Relaxed structures from a DFT study of F on C's site in SiC (F-43m)

They can include metastable forms and reference structures, such as a clean host or a free molecule. Learned potentials proposed many of the starting structures, and made any amorphous part.

A periodic cell (C127FSi128, charge +3), relaxed in HSE06:
256
Lattice="-8.6979 8.6979 8.6979 8.6979 -8.6979 8.6979 8.6979 8.6979 -8.6979" pbc="T T T"
Si 8.665 6.543 -6.491
C 5.435 7.611 -5.435
Si 4.349 4.351 -4.35
Si 8.698 4.349 -4.342
Si 6.518 6.525 -4.343
Si 4.348 8.691 -4.348
C 3.262 3.263 -3.262
C 7.611 3.262 -3.262
C 11.959 3.261 -3.261
C 5.436 5.435 -3.262
C 9.784 5.436 -3.261
C 3.261 7.609 -3.262
C 7.609 7.611 -3.261
C 5.434 9.788 -3.26
C 3.271 11.955 -3.266
Si 4.352 2.187 -2.178
Si 8.701 2.178 -2.176
Si 13.046 2.173 -2.171
Si 10.872 4.349 -2.171
Si 2.175 4.351 -2.174
Si 6.524 4.351 -2.175
Si 4.348 6.52 -2.174
Si 8.696 6.523 -2.171
Si 6.523 8.691 -2.174
Si 4.345 10.843 -2.171
C 3.261 1.093 -1.087
C 7.611 1.088 -1.085
C 11.959 1.087 -1.088
C 1.086 3.263 -1.087
C 5.436 3.263 -1.088
C 9.784 3.261 -1.087
C 3.261 5.436 -1.087
C 7.61 5.436 -1.088
C 1.086 7.61 -1.087
C 5.437 7.609 -1.087
C 3.262 9.779 -1.088
C 1.092 11.965 -1.078
Si 4.349 0.027 -0.006
Si 13.043 0.001 0
Si 2.172 2.188 0.002
Si 6.523 2.179 -0.003
Si 10.872 2.173 -0.003
Si 8.697 4.349 -0.003
Si -0.001 4.352 0
Si 4.348 4.351 -0.001
Si 2.174 6.52 0
Si 6.524 6.52 0
Si 0 8.691 0
Si 4.352 8.683 0.003
Si 2.18 10.844 -0.005
C 3.271 -1.083 1.091
C 11.96 -1.088 1.086
C 16.304 -1.084 1.089
C 1.084 1.092 1.09
C 5.434 1.085 1.085
C 9.784 1.085 1.086
C 14.133 1.089 1.087
C 3.261 3.263 1.088
C 7.608 3.261 1.086
C 11.959 3.261 1.086
C 1.086 5.436 1.088
C 5.435 5.437 1.086
C 9.784 5.436 1.086
C -1.086 7.611 1.087
C 3.261 7.61 1.088
C 7.612 7.61 1.087
C 1.09 9.789 1.084
C 5.439 9.781 1.089
C -1.083 11.963 1.084
C 3.252 11.965 1.082
C 1.092 14.125 1.082
Si 4.345 -2.178 2.204
Si 13.043 -2.175 2.176
Si 2.157 0.036 2.209
Si 6.522 -0.001 2.172
Si 10.87 -0.007 2.167
Si 15.21 0.008 2.182
Si -0.008 2.186 2.182
Si 4.348 2.181 2.173
Si 8.69 2.167 2.163
Si 13.046 2.176 2.168
Si 6.517 4.347 2.167
Si 10.87 4.347 2.16
Si 2.174 4.352 2.175
Si 0.003 6.525 2.171
Si 4.348 6.52 2.176
Si 8.699 6.523 2.168
Si 2.174 8.691 2.174
Si 6.531 8.687 2.182
Si 4.368 10.84 2.207
Si 0 10.873 2.174
Si 2.179 13.052 2.203
C 3.262 -3.261 3.268
C 7.616 -3.257 3.267
C 11.96 -3.262 3.262
C 1.085 -1.084 3.266
C 5.434 -1.089 3.259
C 9.785 -1.088 3.26
C -1.09 1.09 3.265
C 3.266 1.093 3.267
C 7.607 1.084 3.259
C 11.964 1.082 3.256
C -3.264 3.263 3.264
C 1.087 3.263 3.264
C 5.435 3.262 3.26
C 9.782 3.259 3.257
C -1.087 5.434 3.261
C 3.261 5.436 3.262
C 7.605 5.441 3.256
C -3.262 7.611 3.26
C 1.087 7.611 3.261
C 5.436 7.61 3.263
C -1.085 9.788 3.259
C 3.257 9.783 3.264
C -3.261 11.96 3.261
C 1.09 11.963 3.257
C -1.09 14.129 3.264
Si 10.872 -2.178 4.348
Si 8.69 -0.011 4.341
Si 10.855 2.14 4.313
Si -2.176 2.176 4.35
Si 6.512 2.167 4.341
Si 4.345 4.349 4.348
Si 8.663 4.332 4.313
Si 0.005 4.351 4.349
Si -2.155 6.535 4.329
Si 2.176 6.524 4.348
Si 6.516 6.523 4.35
Si 0.006 8.702 4.344
Si -2.17 10.878 4.344
Si 4.352 -4.352 4.364
Si 8.705 -4.351 4.356
Si 2.171 -2.171 4.364
Si 6.523 -2.175 4.356
Si -0.007 0.008 4.36
Si 4.348 -0.001 4.356
Si 2.172 2.182 4.356
Si 4.35 8.692 4.354
Si 2.174 10.873 4.355
C 7.612 -5.436 5.437
C 5.437 -3.262 5.437
C 9.786 -3.261 5.437
C 3.261 -1.087 5.437
C 7.609 -1.088 5.436
C 1.087 1.089 5.437
C 5.435 1.086 5.436
C 9.783 1.083 5.433
C -1.09 3.263 5.438
C 3.262 3.263 5.437
C 7.606 3.26 5.433
C -3.266 5.428 5.44
C 1.088 5.437 5.436
C 5.435 5.436 5.435
C 9.781 5.446 5.432
C -1.086 7.611 5.436
C 3.26 7.611 5.436
C 7.613 7.609 5.438
C -3.261 9.786 5.436
C 1.087 9.786 5.435
C 5.436 9.784 5.437
Si 10.676 4.153 6.317
Si -4.23 6.643 6.404
Si 8.699 -6.517 6.524
Si 6.524 -4.349 6.527
Si 4.348 -2.175 6.527
Si 8.696 -2.178 6.524
Si 2.174 0.001 6.527
Si 6.518 -0.006 6.522
Si 10.869 -0.015 6.52
Si 8.665 2.142 6.504
Si 0.007 2.176 6.524
Si 4.345 2.173 6.524
Si 6.508 4.346 6.52
Si -2.148 4.355 6.523
Si 2.177 4.35 6.524
Si 0.012 6.527 6.52
Si 4.345 6.523 6.524
Si 8.668 6.52 6.527
Si -6.518 8.725 6.523
Si -2.155 8.718 6.512
Si 2.176 8.699 6.523
Si 6.516 8.697 6.524
F -5.316 5.556 7.491
C 7.605 -7.605 7.606
C 5.435 -5.435 7.61
C 3.261 -3.262 7.61
C 7.61 -3.262 7.611
C 1.088 -1.088 7.61
C 5.436 -1.087 7.612
C -1.082 1.082 7.606
C 3.262 1.087 7.611
C 7.608 1.085 7.615
C -3.258 3.258 7.601
C 1.088 3.261 7.611
C 5.435 3.261 7.611
C -1.082 5.436 7.611
C 3.262 5.436 7.611
C 7.604 5.437 7.61
C -3.266 7.607 7.618
C 1.088 7.611 7.61
C 5.435 7.611 7.611
Si 8.663 -8.662 8.715
Si 6.517 -6.516 8.7
Si 4.348 -4.348 8.695
Si 2.175 -2.175 8.695
Si 6.524 -2.174 8.696
Si 0.007 -0.007 8.7
Si 4.349 0.001 8.696
Si -2.139 2.14 8.715
Si 2.177 2.173 8.698
Si 6.517 2.175 8.698
Si 0.014 4.347 8.7
Si 4.345 4.349 8.698
Si 8.669 4.354 8.693
Si -2.148 6.524 8.692
Si 2.177 6.523 8.697
Si 6.508 6.526 8.701
Si 0.005 8.698 8.695
Si -4.143 4.153 8.894
Si -6.72 6.73 8.894
C 7.608 -5.435 9.785
C 5.436 -3.261 9.784
C 3.262 -1.087 9.784
C 1.088 1.085 9.785
C 5.437 1.088 9.785
C -1.083 3.259 9.788
C 3.261 3.261 9.786
C -3.258 5.446 9.789
C 1.088 5.436 9.786
C 5.435 5.436 9.786
C -1.09 7.609 9.783
Si 6.523 -4.346 10.867
Si 4.352 -2.171 10.86
Si 2.177 0 10.867
Si 6.528 0.004 10.866
Si 0.011 2.167 10.88
Si 4.35 2.178 10.869
Si -2.139 4.332 10.907
Si 2.177 4.349 10.873
Si 6.517 4.349 10.872
Si 0.007 6.523 10.871
C 3.261 -3.262 11.954
C 1.089 -1.089 11.962
C -1.085 1.084 11.962
C 3.259 1.088 11.959
C -3.259 3.26 11.964
C 1.088 3.261 11.961
Si 4.349 -4.343 13.02
Si 2.18 -2.174 13.02
Si 0.002 -0.001 13.048
Si 4.36 0.02 13.027
Si 2.177 2.179 13.047
Si -2.167 2.167 13.057
C 3.254 -1.091 14.138
C 1.089 1.085 14.136
C 1.083 -1.083 16.299

A periodic cell (C127FSi128, charge +2, net moment 1 μB), relaxed in HSE06:
256
Lattice="-8.6979 8.6979 8.6979 8.6979 -8.6979 8.6979 8.6979 8.6979 -8.6979" pbc="T T T"
Si 8.671 6.55 -6.511
C 7.606 5.438 -5.435
C 5.435 7.612 -5.436
Si 8.671 4.363 -4.323
Si 6.515 6.529 -4.344
C 3.261 3.262 -3.262
C 7.605 3.259 -3.257
C 11.959 3.261 -3.26
C 5.435 5.436 -3.261
C 9.783 5.438 -3.257
C 7.608 7.613 -3.26
C 5.435 9.786 -3.261
Si 4.348 2.176 -2.175
Si 8.697 2.175 -2.169
Si 13.048 2.172 -2.164
Si 2.174 4.347 -2.175
Si 6.517 4.35 -2.169
Si 10.87 4.351 -2.164
Si 4.348 6.518 -2.174
Si 8.692 6.529 -2.167
Si 6.522 8.699 -2.174
Si 4.352 10.877 -2.194
C 3.261 1.088 -1.087
C 7.611 1.088 -1.087
C 11.959 1.087 -1.087
C 1.088 3.262 -1.086
C 5.434 3.261 -1.086
C 9.784 3.261 -1.087
C 3.261 5.436 -1.087
C 7.609 5.436 -1.086
C 5.435 7.611 -1.086
C 3.273 9.776 -1.096
Si 1.984 10.683 -0.19
Si 0 0.005 0.001
Si 4.351 0.009 -0.003
Si 8.702 0.004 -0.001
Si 13.046 -0.001 0.002
Si 2.175 2.176 0
Si 6.523 2.176 0
Si 10.872 2.175 0.002
Si -0.001 4.347 0
Si 4.348 4.347 0.001
Si 8.697 4.349 0.002
Si 13.046 4.348 0.002
Si 2.172 6.513 -0.002
Si 6.523 6.518 0.001
Si 4.348 8.677 0
F 3.44 12.136 0.909
C 3.261 -1.085 1.087
C 7.614 -1.084 1.089
C 11.959 -1.087 1.087
C 16.302 -1.082 1.084
C 1.087 1.088 1.087
C 5.436 1.088 1.087
C 9.786 1.088 1.088
C 14.132 1.089 1.086
C -1.088 3.262 1.087
C 3.261 3.262 1.087
C 7.61 3.262 1.087
C 11.959 3.261 1.087
C 1.087 5.435 1.087
C 5.436 5.436 1.087
C 9.786 5.435 1.086
C 3.261 7.609 1.087
C 7.616 7.605 1.084
C 1.079 9.777 1.099
C 5.445 9.776 1.076
C 1.078 14.143 1.076
Si 4.352 -2.155 2.17
Si 8.702 -2.174 2.173
Si 13.044 -2.174 2.174
Si 2.173 0.009 2.176
Si 6.523 0.004 2.173
Si 10.872 -0.001 2.172
Si 15.215 0.006 2.176
Si -0.001 2.176 2.174
Si 4.348 2.176 2.173
Si 8.697 2.174 2.172
Si 13.046 2.175 2.173
Si -2.174 4.349 2.173
Si 2.174 4.346 2.174
Si 6.524 4.347 2.174
Si 10.873 4.348 2.173
Si -0.001 6.518 2.174
Si 4.35 6.513 2.177
Si 8.704 6.518 2.176
Si 2.174 8.676 2.175
Si 6.55 8.671 2.187
Si -0.022 10.872 2.175
Si 4.538 10.683 2.364
Si 1.984 13.236 2.364
C 3.273 -3.253 3.27
C 1.085 -1.083 3.263
C 5.435 -1.088 3.261
C 9.785 -1.089 3.261
C -1.089 1.088 3.262
C 3.261 1.088 3.262
C 7.609 1.087 3.261
C 11.959 1.087 3.261
C -3.262 3.262 3.261
C 1.088 3.261 3.261
C 5.434 3.262 3.26
C 9.785 3.261 3.261
C -1.087 5.436 3.261
C 3.261 5.435 3.262
C 7.612 5.435 3.261
C -3.262 7.612 3.261
C 1.087 7.611 3.261
C 5.438 7.606 3.263
C -1.087 9.786 3.261
C 3.249 9.777 3.269
C 1.079 11.947 3.269
C -3.263 11.959 3.262
Si 8.702 -4.35 4.348
Si 13.044 -4.349 4.349
Si 6.522 -2.176 4.348
Si 10.871 -2.18 4.343
Si 4.348 0.005 4.348
Si 8.692 -0.005 4.341
Si 13.046 0.001 4.344
Si -2.174 2.176 4.345
Si 2.174 2.176 4.349
Si 6.517 2.173 4.343
Si 10.871 2.173 4.339
Si 0.004 4.35 4.345
Si 4.348 4.347 4.349
Si 8.698 4.348 4.344
Si -2.171 6.527 4.343
Si 2.174 6.518 4.349
Si 0 8.698 4.348
Si -2.18 10.873 4.349
Si 4.348 -4.35 4.369
Si 2.162 -2.148 4.375
Si -0.005 0.008 4.354
Si 6.528 6.515 4.354
Si 4.363 8.671 4.375
Si 2.174 10.872 4.371
C 7.616 -5.433 5.442
C 5.435 -3.263 5.436
C 9.785 -3.263 5.435
C 3.264 -1.082 5.442
C 7.608 -1.089 5.434
C 11.962 -1.093 5.43
C 1.087 1.088 5.437
C 5.435 1.087 5.435
C 9.783 1.085 5.432
C -1.084 3.26 5.432
C 3.261 3.262 5.436
C 7.604 3.265 5.43
C 11.959 3.262 5.434
C -3.26 5.438 5.432
C 1.088 5.436 5.435
C 5.436 5.435 5.437
C 9.786 5.435 5.437
C -1.086 7.613 5.434
C 3.258 7.606 5.441
C 7.612 7.608 5.438
C -3.262 9.786 5.435
C 1.087 9.786 5.435
C 5.438 9.783 5.441
Si 8.704 -6.525 6.529
Si 6.523 -4.35 6.528
Si 4.348 -2.175 6.528
Si 8.692 -2.183 6.518
Si 2.173 0.006 6.529
Si 6.515 -0.005 6.518
Si 10.86 -0.027 6.496
Si 0.004 2.176 6.523
Si 4.346 2.175 6.523
Si 8.671 2.162 6.496
Si 2.176 4.349 6.523
Si 6.518 4.348 6.523
Si -2.154 4.359 6.503
Si 10.876 4.352 6.504
Si -4.339 6.544 6.503
Si 0.006 6.527 6.519
Si 4.35 6.518 6.529
Si 8.699 6.522 6.524
Si -6.522 8.702 6.523
Si -2.171 8.704 6.519
Si 2.174 8.697 6.529
Si 6.528 8.693 6.531
C 7.612 -7.611 7.611
C 5.436 -5.436 7.611
C 3.261 -3.262 7.611
C 7.609 -3.263 7.611
C 1.087 -1.086 7.612
C 5.435 -1.089 7.611
C 9.783 -1.092 7.609
C -1.089 1.088 7.611
C 3.262 1.089 7.612
C 7.606 1.085 7.609
C -3.256 3.26 7.604
C 1.087 3.262 7.61
C 5.435 3.261 7.61
C 9.776 3.273 7.601
C -5.438 5.442 7.604
C -1.084 5.438 7.608
C 3.261 5.435 7.612
C 7.611 5.435 7.612
C -7.61 7.61 7.611
C -3.26 7.614 7.609
C 1.088 7.612 7.611
C 5.436 7.609 7.611
Si -4.225 4.473 8.574
Si 6.524 -6.523 8.7
Si 2.174 -2.174 8.7
Si 6.517 -2.18 8.696
Si 0.004 0.001 8.698
Si 4.346 -0.001 8.698
Si 8.671 -0.027 8.684
Si -2.156 2.179 8.694
Si 2.176 2.175 8.698
Si 6.513 2.172 8.696
Si 4.346 4.348 8.699
Si 8.677 4.348 8.698
Si 0.008 4.352 8.695
Si -6.519 6.543 8.694
Si -2.154 6.544 8.687
Si 2.176 6.524 8.698
Si 6.518 6.523 8.699
C 5.435 -3.263 9.786
C 3.261 -1.087 9.785
C 7.605 -1.092 9.788
C 1.087 1.087 9.785
C 5.435 1.087 9.785
C -1.085 3.262 9.785
C 3.261 3.261 9.785
C 7.608 3.261 9.785
C -3.256 5.442 9.786
C 1.087 5.436 9.785
C 5.435 5.436 9.785
Si 4.348 -2.174 10.871
Si 2.176 -0.001 10.872
Si 6.517 0 10.872
Si 0.009 2.173 10.874
Si 4.346 2.175 10.872
Si 2.176 4.348 10.871
Si -2.156 4.352 10.868
Si 6.513 4.351 10.874
C 3.261 -3.262 11.959
C 1.088 -1.089 11.959
C -1.083 1.085 11.961
C 3.261 1.088 11.959
C -3.253 3.273 11.968
C 1.087 3.261 11.96
C -1.089 5.435 11.958
C 3.262 5.435 11.958
Si 4.351 -4.346 13.038
Si 2.176 -2.174 13.043
Si 4.349 0.004 13.043
Si 2.176 2.174 13.047
Si 0.008 -0.005 13.052
Si -2.148 2.162 13.073
C 3.26 -1.084 14.13
C 1.088 1.087 14.135

A periodic cell (C127FSi128, charge +2, net moment 1 μB), relaxed in HSE06:
256
Lattice="-8.6979 8.6979 8.6979 8.6979 -8.6979 8.6979 8.6979 8.6979 -8.6979" pbc="T T T"
Si 8.673 6.548 -6.51
C 7.606 5.437 -5.433
Si 8.669 4.362 -4.317
Si 6.515 6.528 -4.344
C 3.261 3.262 -3.262
C 7.602 3.258 -3.252
C 11.959 3.262 -3.256
C 5.434 5.436 -3.26
C 9.782 5.439 -3.253
C 7.608 7.612 -3.26
C 5.437 9.784 -3.267
Si 4.348 2.176 -2.175
Si 8.695 2.174 -2.166
Si 13.049 2.172 -2.161
Si 2.174 4.348 -2.175
Si 6.515 4.35 -2.167
Si 10.869 4.351 -2.161
Si 4.347 6.52 -2.176
Si 8.691 6.529 -2.165
Si 6.522 8.699 -2.175
Si 4.351 10.87 -2.205
C 3.261 1.087 -1.088
C 7.609 1.086 -1.086
C 11.959 1.086 -1.085
C 1.09 3.263 -1.085
C 5.433 3.261 -1.085
C 9.783 3.261 -1.085
C 3.261 5.437 -1.088
C 7.607 5.437 -1.085
C 5.434 7.613 -1.087
C 3.269 9.776 -1.105
Si 2.051 10.75 -0.162
Si 0.001 0.003 0.001
Si 4.35 0.007 -0.003
Si 8.697 0 -0.001
Si 13.046 -0.002 0.003
Si 2.176 2.176 0.001
Si 6.521 2.175 0.001
Si 10.871 2.173 0.003
Si 0.001 4.348 0.001
Si 4.347 4.347 0.001
Si 8.695 4.349 0.003
Si 2.173 6.516 -0.003
Si 6.521 6.52 0.001
Si 4.345 8.68 -0.003
F 3.259 11.958 0.713
C 3.26 -1.088 1.087
C 16.304 -1.083 1.084
C 1.088 1.087 1.087
C 5.434 1.086 1.087
C 9.782 1.085 1.087
C 14.133 1.088 1.086
C -1.086 3.262 1.087
C 3.261 3.262 1.088
C 7.608 3.261 1.087
C 11.959 3.262 1.087
C 1.088 5.437 1.087
C 5.434 5.437 1.087
C 9.785 5.436 1.086
C -1.083 7.616 1.088
C 3.262 7.611 1.087
C 7.614 7.607 1.084
C 1.106 9.804 1.089
C 5.441 9.78 1.078
C -1.088 11.96 1.087
C 1.081 14.139 1.078
Si 4.345 -2.16 2.173
Si 2.172 0.008 2.177
Si 6.52 0.001 2.173
Si 10.871 -0.003 2.171
Si 15.216 0.005 2.175
Si 0 2.176 2.173
Si 4.347 2.176 2.174
Si 8.695 2.173 2.171
Si 13.046 2.175 2.171
Si 2.175 4.348 2.174
Si 6.522 4.347 2.173
Si 10.872 4.349 2.171
Si -2.173 4.35 2.171
Si 0.002 6.522 2.173
Si 4.35 6.515 2.177
Si 8.702 6.519 2.175
Si 2.177 8.683 2.173
Si 6.547 8.673 2.188
Si -0.015 10.876 2.173
Si 4.539 10.681 2.383
Si 1.983 13.238 2.383
C 3.274 -3.249 3.282
C 1.086 -1.084 3.265
C 5.433 -1.092 3.26
C 9.783 -1.09 3.259
C 14.133 -1.088 3.26
C -1.087 1.087 3.26
C 3.261 1.087 3.262
C 7.607 1.085 3.259
C 11.958 1.086 3.258
C 1.089 3.261 3.26
C 5.434 3.262 3.26
C 9.783 3.261 3.258
C -1.085 5.438 3.259
C 3.261 5.437 3.262
C 7.61 5.436 3.26
C -3.26 7.614 3.259
C 1.089 7.616 3.259
C 5.437 7.607 3.265
C -1.083 9.788 3.259
C 3.248 9.772 3.282
C 1.074 11.947 3.282
C -3.262 11.96 3.262
Si 8.701 -4.35 4.349
Si 13.044 -4.349 4.349
Si 6.521 -2.176 4.349
Si 10.87 -2.18 4.342
Si 4.347 0.004 4.349
Si 8.692 -0.005 4.34
Si 13.045 -0.002 4.341
Si -2.173 2.175 4.341
Si 2.174 2.176 4.349
Si 6.517 2.173 4.342
Si 10.869 2.171 4.336
Si 4.348 4.347 4.349
Si 8.695 4.348 4.341
Si 0.005 4.35 4.342
Si -2.17 6.529 4.34
Si 2.175 6.52 4.349
Si 0.001 8.7 4.349
Si -2.179 10.873 4.349
Si 4.35 -4.348 4.376
Si 2.16 -2.146 4.381
Si -0.005 0.008 4.354
Si 6.527 6.516 4.354
Si 4.362 8.669 4.381
Si 2.173 10.871 4.376
C 7.618 -5.433 5.446
C 5.436 -3.261 5.44
C 9.784 -3.262 5.435
C 3.264 -1.08 5.446
C 7.608 -1.089 5.434
C 11.962 -1.093 5.428
C 1.087 1.088 5.438
C 5.435 1.087 5.435
C 9.782 1.085 5.429
C -1.082 3.259 5.428
C 3.261 3.262 5.436
C 7.604 3.264 5.428
C 11.959 3.262 5.428
C -3.26 5.438 5.429
C 1.087 5.437 5.435
C 5.436 5.435 5.438
C 9.783 5.438 5.431
C -1.086 7.613 5.434
C 3.258 7.603 5.446
C 7.612 7.609 5.438
C -3.262 9.785 5.435
C 1.086 9.785 5.44
C 5.438 9.782 5.445
Si 8.705 -6.525 6.531
Si 6.525 -4.348 6.532
Si 4.349 -2.173 6.532
Si 8.694 -2.18 6.519
Si 2.172 0.008 6.531
Si 6.518 -0.004 6.519
Si 10.863 -0.023 6.496
Si 0.003 2.176 6.522
Si 4.347 2.175 6.523
Si 8.674 2.165 6.496
Si 2.175 4.349 6.523
Si 6.519 4.347 6.522
Si -2.152 4.358 6.496
Si 10.869 4.351 6.493
Si -4.34 6.547 6.496
Si 0.005 6.527 6.519
Si 4.35 6.516 6.531
Si 8.698 6.522 6.523
Si -6.523 8.702 6.522
Si -2.172 8.703 6.519
Si 2.173 8.696 6.532
Si 6.529 8.692 6.533
C 7.613 -7.611 7.613
C 5.437 -5.436 7.613
C 3.262 -3.26 7.613
C 7.612 -3.26 7.612
C 1.086 -1.085 7.613
C 5.437 -1.086 7.612
C 9.786 -1.088 7.608
C -1.09 1.089 7.611
C 3.262 1.09 7.613
C 7.609 1.088 7.608
C -3.253 3.253 7.593
C 1.086 3.262 7.61
C 5.436 3.261 7.61
C 9.776 3.27 7.593
C -5.445 5.445 7.593
C -1.087 5.435 7.608
C 3.26 5.433 7.613
C 7.612 5.435 7.611
C -7.61 7.608 7.611
C -3.264 7.611 7.608
C 1.085 7.609 7.612
C 5.436 7.608 7.613
Si -4.226 4.472 8.535
Si 6.525 -6.524 8.7
Si 4.349 -4.348 8.701
Si 2.174 -2.173 8.7
Si 6.523 -2.174 8.697
Si 0.003 0.002 8.699
Si 4.347 0.001 8.699
Si 8.687 -0.011 8.684
Si -2.158 2.177 8.695
Si 2.175 2.176 8.699
Si 6.515 2.173 8.695
Si 4.347 4.347 8.699
Si 8.68 4.346 8.695
Si 0.007 4.35 8.695
Si -6.521 6.541 8.695
Si -2.164 6.534 8.684
Si 2.175 6.522 8.699
Si 6.519 6.522 8.699
C 5.438 -3.259 9.785
C 3.261 -1.086 9.785
C 1.086 1.088 9.785
C 5.437 1.089 9.785
C -1.088 3.261 9.785
C 3.261 3.262 9.785
C -3.281 5.417 9.787
C 1.086 5.435 9.785
C 5.436 5.435 9.785
C -1.093 7.605 9.786
C 3.261 7.609 9.785
Si 4.35 -2.172 10.869
Si 2.175 0.001 10.871
Si 6.521 0.003 10.871
Si 0.008 2.173 10.875
Si 4.347 2.176 10.872
Si -2.16 4.345 10.871
Si 2.175 4.348 10.872
Si 6.514 4.35 10.875
Si 0.001 6.521 10.871
Si 4.347 6.522 10.871
C 5.437 -5.436 11.956
C 3.262 -3.26 11.956
C 1.087 -1.087 11.958
C -1.084 1.086 11.963
C 3.261 1.089 11.958
C -3.249 3.274 11.98
C 1.086 3.262 11.96
C -1.093 5.433 11.957
C 3.262 5.434 11.958
Si 4.351 -4.346 13.034
Si 2.175 -2.173 13.038
Si 4.35 0.006 13.04
Si 2.176 2.175 13.047
Si 0.007 -0.005 13.052
Si -2.147 2.161 13.079
C 3.258 -1.082 14.126
C 1.088 1.087 14.135
